Relaxed surfaces of Nb7C6 (R-3m)

Miller indices refer to the conventional cell with roughly a = 3.1 Å, c = 53.7 Å. A slab's termination, or an adsorbate's site, needn't be the most stable one. Unless it was free, the lattice is the bulk crystal's, which may come from another functional.

A (1 0 -1 13) slab (30 C and 35 Nb atoms), relaxed in r2SCAN:
65
Lattice="3.1658 0 0 -1.5829 21.4547 0 0 0 24.5443" pbc="T T F"
C 0 18.262 7.481
C 1.583 0 7.581
Nb 1.583 16.866 7.568
C 1.583 3.153 7.654
C 1.583 6.315 7.705
Nb 1.584 19.928 7.71
Nb 0 1.586 7.796
C 1.583 9.475 7.766
C 1.583 12.671 7.79
Nb 0 4.736 7.853
Nb 0 7.897 7.919
Nb 0 11.007 7.989
Nb 0 14.076 8.017
Nb 0.001 18.32 9.757
C 1.583 19.813 9.827
C 0 1.53 9.873
Nb 1.583 3.147 9.947
Nb 0.001 21.38 9.905
C 0 4.685 9.965
Nb 1.583 6.243 9.999
C 0 7.846 10.017
Nb 1.583 9.424 10.073
C 0 10.996 10.088
Nb 1.583 12.593 10.146
C 0 14.201 10.145
Nb 1.583 15.696 10.228
Nb 1.583 19.843 12.018
Nb 0 1.466 12.148
C 0 21.31 12.135
C 1.583 3.047 12.183
Nb 0 4.646 12.216
C 1.583 6.213 12.241
Nb 0 7.791 12.272
C 1.583 9.369 12.303
Nb 0 10.937 12.328
C 1.583 12.535 12.362
Nb 0 14.116 12.396
C 1.583 15.727 12.409
Nb 0 17.194 12.526
Nb 0 21.341 14.316
C 0 1.381 14.399
Nb 1.583 2.989 14.398
C 0 4.586 14.456
Nb 1.583 6.159 14.472
C 0 7.737 14.528
Nb 1.583 9.34 14.546
C 0 10.897 14.579
Nb 1.583 12.435 14.598
Nb 1.582 15.657 14.639
C 0 14.052 14.671
C -0.001 17.225 14.718
Nb 1.582 18.717 14.787
Nb 0 1.507 16.527
Nb 0 4.575 16.555
Nb 0 7.686 16.625
Nb 0 10.846 16.691
Nb 0 13.997 16.748
C 1.583 2.912 16.754
C 1.583 6.107 16.779
C 1.583 9.268 16.839
Nb -0.001 17.109 16.834
C 1.583 12.429 16.891
C 1.582 15.583 16.963
Nb 0 20.171 16.976
C 1.582 18.775 17.063

A (1 0 -1 16) slab (30 C and 35 Nb atoms), relaxed in r2SCAN:
65
Lattice="3.1658 0 0 0 23.086 0 0 0 24.5012" pbc="T T F"
C 1.583 4.426 7.336
Nb 0 5.8 7.442
C 1.583 1.23 7.598
Nb 0 2.756 7.686
C 1.583 21.16 7.854
Nb 0 22.753 7.913
C 1.583 18.002 8.123
Nb 0 19.603 8.161
C 1.583 14.865 8.377
Nb 0 16.464 8.427
C 1.583 11.679 8.567
Nb 0 13.355 8.649
Nb 0 10.283 8.754
Nb 1.583 7.691 9.439
C 0 6.169 9.494
Nb 1.583 4.562 9.668
C 0 2.972 9.777
Nb 1.583 1.411 9.905
C 0 22.911 10.003
Nb 1.583 21.308 10.145
C 0 19.761 10.264
Nb 1.583 18.233 10.409
C 0 16.611 10.497
Nb 1.583 15.011 10.693
Nb 1.583 11.961 10.84
C 0 13.446 10.768
C 1.583 7.921 11.565
Nb 0 9.413 11.558
Nb 0 6.318 11.729
C 1.583 4.741 11.869
Nb 0 3.134 12.003
C 1.583 1.568 12.128
Nb 0 0 12.251
C 1.583 21.518 12.373
Nb 0 19.952 12.498
C 1.583 18.345 12.632
Nb 0 16.768 12.772
Nb 0 13.673 12.944
C 1.583 15.165 12.937
C 0 9.64 13.733
Nb 1.583 11.125 13.661
Nb 1.583 8.075 13.808
C 0 6.475 14.004
Nb 1.583 4.853 14.093
C 0 3.325 14.237
Nb 1.583 1.778 14.356
C 0 0.175 14.499
Nb 1.583 21.675 14.596
C 0 20.114 14.724
Nb 1.583 18.524 14.833
C 0 16.917 15.007
Nb 1.583 15.395 15.062
Nb 0 12.803 15.748
Nb 0 9.731 15.853
C 1.583 11.407 15.934
Nb 0 6.622 16.075
C 1.583 8.221 16.124
Nb 0 3.483 16.341
C 1.583 5.084 16.378
Nb 0 0.333 16.588
C 1.583 1.926 16.647
Nb 0 20.33 16.816
C 1.583 21.856 16.903
Nb 0 17.286 17.059
C 1.583 18.66 17.166

A (1 0 -1 10) slab (30 C and 35 Nb atoms), relaxed in r2SCAN:
65
Lattice="3.1658 0 0 0 20.0668 0 0 0 27.3166" pbc="T T F"
Nb 0 0.948 7.677
C 1.583 2.285 7.663
Nb 0 3.886 8.118
C 1.583 5.405 8.158
Nb 0 6.929 8.557
C 1.583 8.494 8.582
Nb 0 10.032 8.943
C 1.583 11.603 8.954
Nb 0 13.138 9.339
C 1.583 14.716 9.35
Nb 0 16.204 9.739
C 1.583 17.845 9.728
Nb 1.583 2.03 9.941
Nb 0 19.262 9.987
C 0 3.507 10.2
Nb 1.583 5.051 10.461
C 0 6.639 10.62
Nb 1.583 8.228 10.868
C 0 9.75 11.039
Nb 1.583 11.29 11.238
C 0 12.87 11.424
Nb 1.583 14.417 11.639
C 0 15.987 11.823
Nb 1.583 17.576 12.052
C 0 19.16 12.194
Nb 0 3.277 12.368
Nb 1.583 0.549 12.464
C 1.583 4.717 12.67
Nb 0 6.31 12.85
C 1.583 7.882 13.075
Nb 0 9.46 13.287
C 1.583 11.01 13.462
Nb 0 12.575 13.658
C 1.583 14.14 13.854
Nb 0 15.69 14.029
C 1.583 17.268 14.242
Nb 0 18.841 14.466
C 1.583 0.367 14.646
Nb 0 1.807 14.948
Nb 1.583 4.535 14.852
C 0 5.99 15.122
Nb 1.583 7.574 15.265
C 0 9.163 15.494
Nb 1.583 10.734 15.677
C 0 12.281 15.892
Nb 1.583 13.861 16.078
C 0 15.4 16.278
Nb 1.583 16.923 16.449
C 0 18.511 16.697
Nb 1.583 0.033 16.855
C 0 1.577 17.117
Nb 0 5.889 17.33
Nb 1.583 3.054 17.376
C 1.583 7.305 17.588
Nb 0 8.947 17.577
C 1.583 10.435 17.966
Nb 0 12.012 17.978
C 1.583 13.548 18.363
Nb 0 15.119 18.374
C 1.583 16.657 18.735
Nb 0 18.222 18.76
Nb 0 1.198 19.198
C 1.583 19.746 19.158
Nb 0 4.136 19.639
C 1.583 2.798 19.653
